Relaxed surfaces of CuC18O18N18Rb13K4 (C2)

Miller indices refer to the conventional cell with roughly a = 21.2 Å, b = 13.7 Å, c = 7.9 Å, beta = 86.1°. A slab's termination, or an adsorbate's site, needn't be the most stable one. Unless it was free, the lattice is the bulk crystal's, which may come from another functional.

A (111) slab (36 C, 2 Cu, 8 K, 36 N, 36 O and 26 Rb atoms), relaxed in r2SCAN with the first 58 atoms held:
144
Lattice="12.622 0 0 4.7221 13.686 0 0 0 28.6587" pbc="T T F"
C 0.453 1.077 11.966
N 11.72 1.143 12.087
K 14.995 7.397 12.1
C 6.137 5.721 12.241
Rb 8.165 11.846 12.243
N 4.774 5.79 12.288
N 12.91 9.323 12.378
N 1.209 0.114 12.543
Rb 9.225 2.864 12.542
C 10.214 9.224 12.65
O 8.944 9.095 12.677
N 6.845 4.703 12.803
C 11.151 0.214 12.903
Rb 12.784 4.32 12.901
Rb 11.645 13.5 12.94
O 9.864 0.165 12.99
O 2.869 4.787 12.996
C 4.159 4.822 13.004
Rb 6.116 9.121 13.12
K 14.798 11.069 13.072
K 3.098 1.917 13.188
Rb 9.073 6.334 13.241
C 12.318 8.436 13.23
N 10.979 8.376 13.392
C 5.303 12.95 13.4
C 6.166 3.805 13.55
N 16.584 13.002 13.625
N 4.815 3.88 13.73
O 13.071 7.634 13.895
O 5.996 12.072 14.012
O 6.804 2.844 14.116
O 9.583 12.118 14.542
O 11.1 3.766 15.034
C 10.346 11.398 15.245
N 11.683 11.658 15.241
N 13.136 2.832 15.422
O 4.768 9.037 15.571
C 11.796 2.884 15.651
Rb 2.407 4.963 15.833
Rb 9.012 0.237 15.864
Cu 8.172 9.313 15.939
O 2.508 1.907 15.98
Rb 11.241 6.865 15.992
N 6.745 7.98 16.023
N 9.799 10.395 16.031
C 12.482 10.917 16.04
O 13.756 11.105 15.998
C 1.226 1.911 16.116
C 5.36 8.038 16.068
K 5.256 2.605 16.243
O 8.55 6.631 16.181
Rb 4.351 11.633 16.247
C 7.303 6.774 16.375
N 11.166 2.036 16.508
Rb 7.687 12.728 16.509
N 4.616 7.028 16.596
Rb 14.674 8.483 16.595
Rb 8.881 3.889 16.694
O 10.011 7.707 7.954
C 10.799 7.045 8.651
N 12.127 7.377 8.727
O 16.604 13.412 8.775
N 5.895 12.232 8.998
O 5.293 4.748 9.087
Rb 2.702 0.776 9.239
Rb 14.086 9.592 9.189
C 4.561 12.37 9.206
Rb 11.63 2.496 9.309
Cu 8.646 4.948 9.357
N 10.285 5.982 9.42
N 7.24 3.623 9.476
C 5.863 3.703 9.484
C 12.932 6.636 9.509
O 14.2 6.882 9.544
O 7.808 11.157 9.525
Rb 4.918 7.319 9.561
C 6.524 11.204 9.588
K 10.349 11.806 9.601
O 9.04 2.281 9.678
C 7.784 2.406 9.781
N 5.089 2.654 9.924
N 16.45 11.426 9.89
Rb 8.323 8.401 9.985
N 7.055 1.35 10.237
Rb 2.665 4.336 10.152
Rb 14.222 13.291 10.15
C 5.713 1.53 10.336
C 11.139 5.426 10.331
N 12.475 5.642 10.33
N 5.868 10.23 10.3
C 4.515 10.395 10.429
O 5.009 0.558 10.826
O 3.859 9.505 11.103
O 12.639 11.166 11.073
O 10.643 4.633 11.197
O 1.057 1.983 11.271
O 6.764 6.661 11.65
N 10.746 10.193 11.849
C 12.096 10.221 11.77
N 6.604 5.767 16.946
N 11.994 10.013 16.932
N 0.657 1.001 16.956
C 10.655 9.828 16.952
C 11.928 1.087 17.105
C 5.264 5.942 17.074
O 4.586 5.001 17.643
O 11.333 0.209 17.838
O 7.43 1.866 17.805
O 10.15 9.068 17.837
O 13.239 6.345 17.934
O 6.312 11.042 18.324
C 6.843 0.894 18.425
N 5.494 0.965 18.565
C 12.628 5.408 18.588
N 11.277 5.491 18.725
K 14.512 11.652 18.672
Rb 2.99 2.541 18.765
C 5.66 10.065 18.85
N 4.301 10.16 18.892
N 12.331 13.563 18.883
N 13.376 4.402 19.096
Rb 8.721 7.124 19.056
N 6.352 9 19.325
O 8.359 13.569 19.326
C 9.639 13.618 19.258
K 9.658 1.613 19.446
C 10.69 4.465 19.415
O 14.996 9.076 19.418
O 9.402 4.418 19.459
K 2.816 6.147 19.476
C 3.66 9.117 19.491
Rb 6.628 4.294 19.638
C 11.686 12.595 19.624
Rb 12.355 8.82 19.668
Rb 5.58 13.416 19.745
C 12.719 3.436 19.823
C 5.633 8.008 19.931
Rb 8.585 10.613 19.868
N 10.355 12.649 19.856
N 11.379 3.48 20.02
N 4.294 8.108 20.115
O 12.359 11.629 20.087
O 13.386 2.469 20.297
O 6.232 6.949 20.309

A (100) slab (36 C, 2 Cu, 8 K, 36 N, 36 O and 26 Rb atoms), relaxed in r2SCAN with the first 92 atoms held:
144
Lattice="7.8552 0 0 0 13.7116 0 0 0 38.0432" pbc="T T F"
C 7.344 5.918 12.602
N 3.498 6.405 12.58
N 7.424 7.269 12.58
C 3.455 7.759 12.605
Rb 4.776 10.868 12.636
O 5.859 1.664 12.693
Rb 3.201 0.739 13.735
O 3.201 4.47 13.735
N 7.129 5.195 13.735
C 3.201 5.752 13.735
C 7.129 7.926 13.735
N 3.201 8.481 13.735
O 7.129 9.2 13.735
Cu 7.129 13.208 13.735
O 0.543 1.664 14.777
Rb 1.625 10.868 14.834
C 6.914 5.918 14.869
N 2.904 6.405 14.891
N 6.833 7.269 14.891
C 2.947 7.759 14.865
Rb 5.672 2.875 15.108
O 4.228 12.209 15.105
N 7.697 13.391 15.597
C 0.23 0.981 15.802
Rb 5.396 9.684 15.893
Rb 1.613 3.978 15.956
O 6.793 5.294 15.992
O 2.757 8.393 15.972
C 4.202 12.797 16.238
N 4.322 0.441 16.28
O 7.391 11.372 16.627
C 7.548 12.62 16.741
N 0.256 1.569 17.022
K 0.386 7.364 17.181
Rb 4.293 6.164 17.402
N 4.047 12.032 17.358
C 4.141 1.049 17.472
O 4.223 2.33 17.546
N 7.608 13.166 17.986
C 7.832 0.782 18.095
O 1.79 5.172 18.425
K 3.197 9.531 18.544
C 3.934 12.708 18.523
N 3.872 0.351 18.614
Rb 6.855 3.915 18.613
O 5.706 8.18 18.78
O 7.825 1.324 19.263
N 1.803 7.207 19.43
Rb 6.676 10.771 19.43
K 2.478 2.676 19.499
C 1.741 5.853 19.52
O 3.885 12.028 19.618
C 5.698 7.637 19.948
N 5.922 6.31 20.057
O 1.452 9.186 20.497
C 1.534 7.905 20.571
Rb 1.383 13.02 20.641
N 1.628 5.177 20.685
K 5.29 0.508 20.863
N 5.42 8.425 21.021
C 5.982 5.764 21.303
O 6.139 4.516 21.416
C 1.473 5.941 21.806
N 1.353 7.297 21.763
O 2.918 1.537 22.072
Rb 4.062 10.834 22.087
O 6.738 12.15 22.051
Rb 0.279 2.828 22.151
C 5.445 7.837 22.241
N 5.834 6.535 22.446
O 1.447 5.353 22.938
Rb 0.003 9.73 22.935
N 6.697 0.413 23.153
C 2.728 0.904 23.178
Rb 4.05 4.012 23.209
C 6.617 12.774 23.174
N 2.771 13.261 23.153
O 5.132 8.52 23.266
C 6.402 1.07 24.308
N 2.474 1.625 24.308
O 6.402 2.344 24.308
Cu 6.402 6.352 24.308
Rb 2.474 7.595 24.308
O 2.474 11.325 24.308
N 6.402 12.051 24.308
C 2.474 12.607 24.308
O 7.671 8.52 25.35
C 2.22 0.904 25.438
Rb 0.899 4.012 25.407
C 6.187 12.774 25.442
N 6.107 0.413 25.463
N 2.177 13.261 25.463
K 4.608 11.492 7.91
N 4.869 8.568 7.963
Rb 5.117 3.189 8.067
C 4.629 7.412 8.1
O 5.2 0.517 8.33
O 4.391 6.23 8.294
O 0.218 3.364 8.589
C 1.319 3.412 9.084
C 5.652 0.261 9.477
N 2.391 3.493 9.607
N 6.183 12.737 9.697
N 2.83 11.691 9.919
Rb 1.984 6.319 10.064
N 5.57 1.219 10.471
K 5.985 8.508 10.479
C 6.606 12.426 10.921
C 2.556 12.109 10.989
O 7.013 11.251 11.181
Rb 4.865 4.075 11.432
O 7.487 5.299 11.492
O 3.651 8.398 11.513
Rb 1.163 9.632 11.599
C 5.97 0.857 11.695
N 6.522 13.334 11.969
O 2.287 12.427 12.144
Rb 0.618 2.838 12.175
O 3.389 5.571 25.899
Rb 5.057 9.694 25.868
N 7.009 6.478 26.074
C 7.56 7.713 26.348
Rb 4.512 2.776 26.445
O 2.024 1.542 26.53
Rb 0.81 10.93 26.612
O 6.043 12.155 26.551
O 6.518 4.395 26.862
C 3.119 5.253 27.054
C 6.925 5.57 27.123
K 7.545 1.652 27.564
N 0.106 8.075 27.572
Rb 3.691 13.175 27.98
N 2.845 4.836 28.124
N 7.348 5.881 28.346
N 3.284 10.349 28.436
C 0.023 7.117 28.566
C 4.356 10.268 28.959
O 5.457 10.22 29.454
O 0.475 7.373 29.713
O 1.285 13.085 29.749
C 1.046 0.556 29.943
Rb 0.558 10.045 29.977
N 0.807 1.712 30.08
K 1.068 4.636 30.134

A (111) slab (36 C, 2 Cu, 8 K, 36 N, 36 O and 26 Rb atoms), relaxed in r2SCAN with the first 63 atoms held:
144
Lattice="12.622 0 0 4.7221 13.686 0 0 0 29.1979" pbc="T T F"
N 13.136 2.832 12.217
C 11.796 2.884 12.445
O 4.768 9.037 12.365
Rb 2.407 4.963 12.628
Rb 9.012 0.237 12.659
Cu 8.172 9.313 12.734
O 2.508 1.907 12.774
Rb 11.241 6.865 12.787
N 6.745 7.98 12.818
N 9.799 10.395 12.825
C 12.482 10.917 12.834
O 13.756 11.105 12.793
C 1.226 1.911 12.91
C 5.36 8.038 12.862
K 5.256 2.605 13.037
O 8.55 6.631 12.975
Rb 4.351 11.633 13.041
C 7.303 6.774 13.17
N 11.166 2.036 13.302
Rb 7.687 12.728 13.303
N 4.616 7.028 13.391
Rb 14.674 8.483 13.389
Rb 8.881 3.889 13.489
N 6.602 5.767 13.741
C 10.655 9.808 13.726
N 11.995 10.007 13.72
N 0.656 1.005 13.757
C 11.926 1.093 13.911
C 5.259 5.94 13.869
O 4.575 5.006 14.433
O 7.471 1.778 14.542
O 10.15 9.011 14.577
O 11.332 0.225 14.656
O 13.231 6.232 14.666
O 6.315 10.907 15.036
C 6.921 0.806 15.189
N 5.572 0.77 15.254
C 12.622 5.325 15.353
N 11.268 5.391 15.474
K 14.543 11.645 15.487
Rb 2.991 2.407 15.63
C 5.685 9.969 15.628
N 4.322 10.037 15.675
N 12.458 13.571 15.765
N 13.379 4.362 15.93
Rb 8.773 7.112 15.929
C 9.762 13.471 16.037
O 8.492 13.342 16.063
N 6.392 8.95 16.19
Rb 6.471 4.062 16.327
C 10.699 4.461 16.29
Rb 12.332 8.568 16.288
O 9.411 4.413 16.376
O 15.039 9.035 16.383
C 3.707 9.07 16.391
K 9.624 1.63 16.458
Rb 5.664 13.368 16.506
K 2.646 6.165 16.575
Rb 8.621 10.582 16.627
C 11.866 12.684 16.616
C 12.751 3.511 16.786
N 10.526 12.624 16.778
N 11.41 3.564 17.012
O 12.889 11.066 8.192
O 0.939 2.047 8.309
O 6.777 6.611 8.576
C 12.282 10.099 8.74
K 2.49 7.159 8.768
C 12.98 1.082 8.887
N 10.93 10.161 8.891
Rb 8.293 11.73 8.933
N 11.633 1.155 9.106
C 6.149 5.653 9.109
N 13.047 9.056 9.23
N 1.124 0.023 9.316
N 4.796 5.753 9.251
Rb 9.285 2.789 9.356
Rb 11.74 13.177 9.502
Rb 12.797 4.33 9.605
N 6.859 4.561 9.557
C 10.346 9.154 9.58
O 9.071 9.139 9.708
C 11.082 0.153 9.819
O 2.891 4.735 9.928
C 4.179 4.732 9.875
Rb 6.258 9.01 9.932
O 9.8 0.143 10.002
C 12.4 8.129 9.972
K 2.832 1.973 10.101
C 5.232 12.779 10.081
Rb 8.933 6.399 10.164
N 11.062 8.138 10.161
K 14.572 11.075 10.169
C 6.186 3.634 10.273
N 16.524 12.826 10.375
N 4.838 3.698 10.474
O 13.096 7.184 10.527
O 5.922 11.807 10.561
O 6.83 2.646 10.795
O 9.585 12.101 11.313
O 11.101 3.755 11.81
C 10.346 11.389 12.025
N 11.687 11.646 12.022
C 5.717 8.091 16.988
N 4.363 8.131 17.11
O 12.611 11.853 17.254
O 13.432 2.619 17.392
O 6.363 7.201 17.659
O 4.549 2.778 18.126
O 10.689 8.615 18.562
N 6.715 2.34 18.663
C 5.382 2.084 18.796
Rb 14.139 10.01 18.902
N 12.647 7.515 18.961
C 11.295 7.605 19.099
O 8.849 1.748 19.177
Rb 8.536 4.588 19.17
O 14.506 6.228 19.228
O 8.005 10.97 19.337
C 7.587 1.558 19.36
C 13.246 6.38 19.44
Rb 10.705 11.348 19.444
Cu 3.323 0.123 19.704
N 4.931 1.114 19.65
Rb 11.498 2.642 19.675
K 4.188 7.489 19.715
C 6.825 11.311 19.674
Rb 2.26 3.279 19.764
N 10.554 6.691 19.759
N 6.561 12.657 19.787
Rb 8.07 8.311 19.868
N 5.893 10.363 19.907
N 12.568 5.423 20.116
C 5.283 13.025 20.144
C 4.631 10.789 20.202
O 0.307 0.562 20.329
N 7.203 0.627 20.261
C 11.232 5.636 20.317
N 4.293 12.107 20.275
C 5.867 0.451 20.444
O 3.724 9.92 20.405
O 10.56 4.792 20.982
Rb 14.597 13.586 21.239
O 10.161 13.302 21.271

A (001) slab (36 C, 2 Cu, 8 K, 36 N, 36 O and 26 Rb atoms), relaxed in r2SCAN with the first 62 atoms held:
144
Lattice="12.622 0 0 5.1743 11.5127 0 0 0 30.7319" pbc="T T F"
C 7.755 3.848 12.269
N 5.068 3.929 12.595
N 7.197 5.038 12.67
C 5.812 5.06 12.74
O 5.22 6.163 12.904
N 1.209 0.29 13.15
C 13.075 1.41 13.228
O 13.684 2.547 13.184
Rb 12.097 11.329 13.303
N 11.72 1.395 13.365
Rb 2.504 5.123 13.426
Cu 8.625 6.179 13.365
O 6.448 9.544 13.365
C 5.755 10.614 13.365
O 9.864 0.076 13.545
C 11.151 0.165 13.502
N 17.036 10.528 13.58
O 10.035 9.278 13.825
C 10.798 8.286 13.99
N 10.251 7.014 14.059
N 12.135 8.501 14.135
C 12.934 7.436 14.366
O 14.208 7.614 14.439
C 11.107 6.017 14.461
N 12.447 6.183 14.57
K 3.098 1.399 14.711
Rb 9.225 2.544 14.723
O 10.602 4.876 14.703
Rb 4.804 7.905 14.945
Rb 8.139 8.652 15.787
Rb 12.784 3.533 15.852
Rb 14.186 10.001 15.943
O 6.804 1.626 16.002
N 6.845 3.903 15.99
C 6.166 2.739 16.089
C 6.137 5.059 16.113
O 2.869 3.861 16.197
C 4.159 3.885 16.224
N 4.774 5.088 16.191
O 6.768 6.167 16.165
N 4.815 2.697 16.279
K 14.995 6.514 16.957
O 7.682 11.304 16.994
N 0.514 0.869 17.066
C 6.4 11.229 17.107
C 11.796 0.781 17.283
O 11.1 1.857 17.283
Rb 9.073 4.99 17.283
N 5.831 10.002 17.283
C 17.1 9.986 17.459
N 16.341 11.107 17.5
K 5.256 0.213 17.609
O 16.506 8.848 17.573
N 12.91 7.934 18.287
C 12.095 9.019 18.343
O 8.944 7.576 18.402
N 10.746 8.952 18.376
O 12.646 10.186 18.369
C 12.318 6.719 18.478
C 10.214 7.697 18.453
O 13.071 5.681 18.564
N 10.979 6.577 18.576
Rb 9.071 0.103 7.944
N 7.245 4.212 7.94
Rb 8.23 8.986 7.977
C 6.608 5.4 8.122
O 7.301 6.476 8.055
Rb 13.418 3.909 8.221
O 7.206 1.975 8.316
C 6.567 3.093 8.278
N 5.287 5.489 8.428
N 5.239 3.099 8.596
C 4.627 4.309 8.577
O 3.352 4.366 8.751
K 15.709 6.998 9.133
O 2.852 0.112 9.303
N 0.854 1.205 9.262
O 11.411 2.16 9.257
C 1.573 0.053 9.371
C 12.127 1.093 9.355
Rb 9.407 4.991 9.384
N 16.663 11.419 9.54
N 6.178 10.346 9.573
K 5.501 0.57 9.685
C 4.82 10.307 9.674
O 4.255 9.188 9.902
N 11.377 6.829 10.344
C 12.719 6.996 10.325
O 9.337 7.82 10.26
C 10.606 7.952 10.295
N 13.311 8.223 10.273
N 11.13 9.214 10.268
C 12.485 9.304 10.298
O 13.472 5.953 10.352
O 13.015 10.478 10.363
Rb 6.466 7.489 10.729
Rb 2.91 2.59 10.815
Rb 9.357 1.29 11.02
Rb 8.57 10.231 11.746
O 9.007 3.847 12.025
Rb 11.71 4.218 11.986
K 15.145 9.279 11.978
N 7.062 2.693 12.188
O 5.044 1.666 12.367
C 5.717 2.76 12.397
Rb 8.79 1.166 18.586
Rb 2.453 2.368 18.68
Rb 6.019 7.249 18.887
Rb 8.11 9.911 19.552
K 14.753 9.149 19.792
O 8.528 3.71 19.905
Rb 11.293 3.969 19.985
N 6.622 2.517 20.133
O 4.637 1.436 20.308
C 7.313 3.679 20.26
C 5.295 2.541 20.419
N 4.642 3.668 20.785
N 6.758 4.822 20.802
N 0.833 0.032 21.004
C 5.379 4.8 20.979
O 5.832 9.271 21.026
C 12.786 1.218 21.083
O 13.472 2.297 21.051
C 5.262 10.406 21.097
Rb 11.918 11.048 21.058
O 9.466 0.144 21.211
C 10.752 0.122 21.222
N 11.427 1.297 21.17
Rb 14.451 4.933 21.341
O 4.787 5.87 21.298
N 16.538 10.431 21.278
Cu 8.114 6.088 21.412
O 13.68 7.628 21.934
O 9.482 9.344 21.878
N 9.709 7.048 21.974
C 12.413 7.448 22.043
C 10.241 8.32 21.954
N 11.582 8.515 22.01
C 10.607 6.026 22.219
N 11.944 6.179 22.206
K 3.177 0.272 22.251
O 10.108 4.872 22.404
Rb 9.124 2.525 22.586
Rb 3.871 7.98 22.7

A (20-1) slab (36 C, 2 Cu, 8 K, 36 N, 36 O and 26 Rb atoms), relaxed in r2SCAN with the first 62 atoms held:
144
Lattice="13.7116 0 0 6.8558 13.6174 0 0 0 27.8721" pbc="T T F"
C 14.626 9.83 11.739
C 0.938 1.016 11.887
N 13.298 1.083 11.935
C 7.859 5.73 11.897
N 6.505 5.84 11.888
N 13.271 9.873 11.859
Rb 10.837 11.634 12.169
Rb 14.403 4.634 12.325
O 4.526 4.79 12.289
N 15.391 8.862 12.325
N 1.661 0 12.434
Cu 7.359 0 12.434
O 11.367 0 12.434
C 12.642 0 12.434
Rb 10.884 2.767 12.42
C 5.807 4.784 12.398
K 4.18 7.406 12.413
Rb 17.739 10.851 12.449
N 8.535 4.755 12.544
K 11.036 6.211 12.456
C 12.662 8.833 12.47
Rb 7.547 8.983 12.543
O 11.381 8.827 12.58
Rb 3.981 1.984 12.7
N 6.442 12.534 12.933
N 6.415 3.744 13.01
N 13.361 7.777 12.98
C 14.715 7.887 12.971
C 7.793 12.602 12.982
C 7.77 3.787 13.13
O 15.395 7.006 13.624
O 8.418 11.653 13.596
O 8.358 2.892 13.823
N 14.033 12.53 14.049
O 12.047 13.609 14.076
O 12.175 4.491 14.419
O 5.531 8.804 14.509
O 16.051 11.537 14.461
C 12.73 12.616 14.48
C 14.803 11.548 14.654
Rb 9.699 0.629 14.953
C 12.808 3.512 14.969
N 14.162 3.559 14.986
C 6.074 7.892 15.239
Rb 2.878 5.2 15.317
Rb 9.797 9.658 15.296
N 12.143 11.685 15.268
O 2.386 2.475 15.484
Rb 6.117 2.475 15.484
N 12.087 2.475 15.484
C 14.816 2.475 15.484
K 13.203 6.925 15.498
N 7.402 7.949 15.482
N 14.258 10.619 15.486
K 6.347 11.643 15.469
N 5.287 6.883 15.699
Rb 16.653 8.91 15.672
C 12.93 10.676 15.728
Rb 9.734 13.368 15.651
C 12.808 1.438 15.999
N 14.162 1.391 15.981
Rb 9.699 4.322 16.014
O 12.229 8.671 8.432
O 5.593 4.055 8.742
N 14.231 7.687 8.819
O 19.018 13.306 8.762
C 12.874 7.667 8.86
Rb 16.602 9.291 8.984
C 19.668 12.287 9.15
Rb 2.814 0.308 9.189
C 14.886 6.576 9.223
N 7.313 12.338 9.174
C 6.111 3.047 9.306
Rb 9.679 4.715 9.308
O 16.168 6.58 9.258
Rb 12.97 11.135 9.301
K 5.938 6.603 9.384
N 12.164 6.61 9.396
K 13.07 2.063 9.451
N 5.312 1.977 9.637
N 7.44 3.039 9.552
N 14.231 5.433 9.616
C 7.973 11.23 9.584
N 18.962 11.178 9.569
O 9.254 11.259 9.677
Rb 3.091 3.986 9.81
C 12.888 5.534 9.769
Rb 9.923 8.567 9.828
N 7.336 10.066 9.919
C 5.983 10.108 9.954
Rb 16.645 13.036 10.108
C 7.956 2.052 10.303
O 12.269 4.542 10.344
C 5.875 0.984 10.353
O 5.358 9.065 10.419
O 9.205 2.03 10.512
O 12.038 13.569 10.645
N 7.169 1.034 10.827
O 15.208 10.721 11.023
O 1.56 1.953 11.25
O 8.537 6.607 11.233
C 7.968 7.011 16.243
O 9.221 7.038 16.447
C 5.871 5.958 16.502
O 12.386 9.76 16.454
O 12.174 0.463 16.567
N 7.213 6.008 16.831
O 5.173 5.021 16.994
O 8.42 2.095 17.21
O 15.318 6.938 17.469
O 8.489 11.498 17.513
C 7.817 1.124 17.796
N 6.466 1.169 17.9
C 14.689 5.935 18.007
N 13.333 6 18.05
N 6.437 10.666 17.995
C 7.787 10.598 18.108
K 17.654 12.121 18.065
O 18.189 9.524 18.165
O 4.549 0.046 18.311
C 5.835 0.049 18.338
N 8.556 0.088 18.264
O 11.409 4.825 18.304
C 12.686 4.842 18.403
Rb 14.342 9.415 18.44
C 5.726 9.578 18.421
Rb 4.132 2.877 18.468
N 15.406 4.89 18.47
K 10.984 11.176 18.486
Cu 7.637 6.281 18.638
Rb 0.723 0.404 18.66
Rb 10.812 2.173 18.68
Rb 10.778 7.43 18.701
N 13.331 3.739 18.843
N 8.44 9.613 18.789
N 13.358 12.569 18.79
C 14.719 12.648 18.797
C 14.687 3.811 18.935
Rb 4.005 6.777 18.991
N 6.315 8.552 19.086
C 7.651 8.615 19.249
O 15.4 11.685 19.275
O 1.609 2.833 19.435
O 8.233 7.596 19.839
